Relaxed surfaces of Cs4ZnSe3 (P-1)

Miller indices refer to the conventional cell with roughly a = 8.5 Å, b = 8.6 Å, c = 10.7 Å, alpha = 68.6°, beta = 77.5°, gamma = 67.6°. A slab's termination, or an adsorbate's site, needn't be the most stable one. Unless it was free, the lattice is the bulk crystal's, which may come from another functional.

A (001) slab (16 Cs, 12 Se and 4 Zn atoms), relaxed in r2SCAN+rVV10:
32
Lattice="8.4754 0 0 3.3027 7.9174 0 0 0 34.6581" pbc="T T F"
Cs 3.511 2.015 8.424
Cs 8.809 5.548 8.378
Se 6.656 3.057 9.382
Zn 5.382 4.986 9.97
Se 3.055 4.78 10.434
Se 6.473 7.063 10.405
Cs 8.32 0.422 11.03
Cs 4.446 1.862 12.412
Cs 8.557 4.62 12.396
Cs 4.684 6.064 13.607
Se 1.485 1.659 14.346
Se 9.832 7.363 14.334
Zn 7.624 1.518 14.641
Se 6.378 3.438 15.314
Cs 9.617 4.542 16.358
Cs 4.145 0.925 16.549
Cs 7.803 0.881 18.109
Cs 5.634 5.181 18.3
Se 8.873 6.284 19.344
Zn 4.324 0.287 20.017
Se 1.988 0.146 20.313
Se 5.419 2.36 20.324
Cs 2.092 3.659 21.051
Cs 10.805 7.86 22.246
Cs 6.694 5.103 22.263
Cs 3.628 1.384 23.628
Se 3.72 4.943 24.224
Se 8.778 2.66 24.254
Zn 9.87 4.737 24.688
Se 8.595 6.666 25.276
Cs 3.264 7.708 26.234
Cs 6.442 4.175 26.28

A (001) slab (16 Cs, 12 Se and 4 Zn atoms), relaxed in r2SCAN+rVV10:
32
Lattice="8.4754 0 0 3.3027 7.9174 0 0 0 36.1702" pbc="T T F"
Cs 4.97 6.817 8.551
Cs 1.987 3.246 9.398
Se 7.199 4.495 9.661
Zn 8.345 6.453 10.339
Se 10.705 6.36 10.746
Se 3.705 0.457 10.91
Cs 6.862 1.721 11.705
Cs 5.145 5.752 12.53
Cs 8.936 5.657 13.954
Cs 3.312 1.952 14.143
Se 6.638 3.047 15.043
Zn 5.405 4.922 15.842
Se 6.47 7.02 16.141
Se 3.073 4.789 16.195
Cs 8.307 0.409 16.773
Cs 4.427 1.845 18.101
Cs 8.565 4.637 18.069
Cs 4.686 6.073 19.397
Se 1.444 1.693 19.975
Se 9.825 7.38 20.029
Zn 7.587 1.56 20.328
Se 6.354 3.435 21.127
Cs 9.68 4.53 22.027
Cs 4.057 0.825 22.216
Cs 7.848 0.73 23.64
Cs 6.13 4.761 24.465
Se 9.287 6.024 25.26
Se 2.288 0.122 25.424
Zn 4.647 0.029 25.831
Se 5.794 1.987 26.509
Cs 2.53 3.236 26.772
Cs 11.326 7.582 27.619

A (101) slab (16 Cs, 12 Se and 4 Zn atoms), relaxed in r2SCAN+rVV10:
32
Lattice="8.5786 0 0 0.5978 12.1274 0 0 0 26.9298" pbc="T T F"
Cs 7.61 4.874 8.473
Cs 2.442 9.386 8.469
Cs 3.445 2.859 8.641
Se 5.599 7.942 8.856
Cs 6.946 11.159 9.117
Se 0.208 1.638 9.197
Se 1.93 6.235 9.861
Zn 4.303 6.292 9.933
Zn 1.278 0.114 10.64
Se 3.624 0.207 10.997
Se 5.379 4.683 11.301
Cs 7.738 7.377 11.649
Se 0.632 10.57 11.803
Cs 2.085 3.457 12.08
Cs 3.774 8.994 12.128
Cs 6.662 1.619 12.367
Cs 2.27 0.109 14.563
Cs 5.755 4.86 14.802
Cs 7.445 10.397 14.85
Se 0.319 3.285 15.127
Cs 1.791 6.477 15.28
Se 4.15 9.172 15.628
Se 5.308 1.52 15.933
Zn 7.653 1.613 16.29
Zn 5.226 7.563 16.997
Se 7.599 7.62 17.069
Se 0.145 0.089 17.733
Cs 2.583 2.696 17.813
Se 3.931 5.912 18.074
Cs 6.084 10.995 18.289
Cs 7.087 4.469 18.461
Cs 1.919 8.981 18.457

A (01-1) slab (16 Cs, 12 Se and 4 Zn atoms), relaxed in r2SCAN+rVV10 with the first 12 atoms held:
32
Lattice="8.4754 0 0 2.9141 14.9261 0 0 0 25.6991" pbc="T T F"
Cs 5.085 5.39 10.751
Se 1.85 6.901 10.79
Se 7.131 13.398 11.568
Cs 8.376 10.036 11.911
Cs 3.801 11.964 11.926
Cs 6.593 1.052 12.251
Cs 2.926 2.036 13.449
Cs 8.633 6.05 13.773
Cs 4.058 7.978 13.788
Se 5.303 4.617 14.131
Se 10.584 11.113 14.91
Cs 7.349 12.625 14.948
Cs 8.205 8.109 8.308
Cs 5.218 11.964 8.498
Cs 9.303 13.958 8.728
Se 10.461 10.617 8.892
Cs 1.404 3.465 9.207
Se 4.503 2.076 9.605
Zn 3.097 8.758 9.898
Se 0.834 0.182 10.145
Se 5.431 8.926 10.309
Zn 3.189 0.264 10.383
Zn 6.331 2.824 15.316
Se 7.002 9.089 15.39
Se 8.685 2.906 15.554
Zn 9.336 9.257 15.801
Se 5.017 1.013 16.094
Cs 11.029 14.549 16.492
Se 1.972 7.397 16.807
Cs 3.131 4.056 16.971
Cs 7.215 6.05 17.202
Cs 4.228 9.905 17.391

A (11-1) slab (24 Cs, 18 Se and 6 Zn atoms), relaxed in r2SCAN+rVV10:
48
Lattice="9.4574 0 0 -3.1577 14.6297 0 0 0 30.6368" pbc="T T F"
Cs 4.686 5.432 8.327
Cs -0.083 6.978 8.684
Cs 5.363 10.959 9.005
Se 3.033 8.415 9.103
Zn 1.635 10.224 9.841
Cs -0.251 13.813 9.823
Se -0.759 10.062 10.026
Se 4.057 2.474 10.147
Se 7.438 4.722 10.689
Se 2.662 12.125 10.861
Cs 7.16 0.886 11.15
Zn 5.206 4.148 11.383
Cs 1.183 3.538 11.943
Cs 6.409 7.836 12.024
Cs 1.983 8.089 12.629
Se -2.204 14.379 12.744
Se 4.11 5.317 13.105
Cs -0.052 11.486 13.239
Cs 4.723 12.006 13.658
Cs 3.844 1.686 13.873
Zn -0.145 0.968 14.466
Cs 7.336 4.513 14.563
Se -0.812 7.872 14.846
Se 7.01 0.543 14.94
Se 2.633 9.893 15.697
Se 0.998 2.564 15.791
Cs 2.308 5.922 16.074
Zn 0.331 9.468 16.171
Cs 5.8 8.75 16.764
Cs 1.763 13.059 16.979
Cs -2.92 13.579 17.398
Se 5.534 5.119 17.532
Se -0.767 10.686 17.893
Cs 7.661 2.347 18.008
Cs 3.235 2.6 18.613
Cs -0.997 6.897 18.694
Zn 4.438 6.288 19.254
Cs 2.484 9.55 19.486
Se 3.824 12.94 19.776
Se 2.205 5.714 19.948
Se 5.587 7.962 20.489
Se 0.945 0.374 20.611
Zn 8.009 0.212 20.796
Cs 6.737 11.253 20.814
Se 6.611 2.021 21.534
Cs 1.123 14.106 21.632
Cs 0.269 3.458 21.953
Cs 4.958 5.004 22.31
